Relaxed crystal structures

Si3N4 (P31c), relaxed in SCAN:
{"group": "P31c", "cell": {"a": 7.74, "c": 5.609}, "sites": [["Si", "6c", 0.082, 0.5125, 0], ["Si", "6c", 0.0863, 0.8329, 0.2925], ["N", "2a", 0, 0, 0.2936], ["N", "2b", "1/3", "2/3", 0.9444], ["N", "6c", 0.0034, 0.6852, 0.0389], ["N", "6c", 0.0456, 0.3902, 0.2728]]}
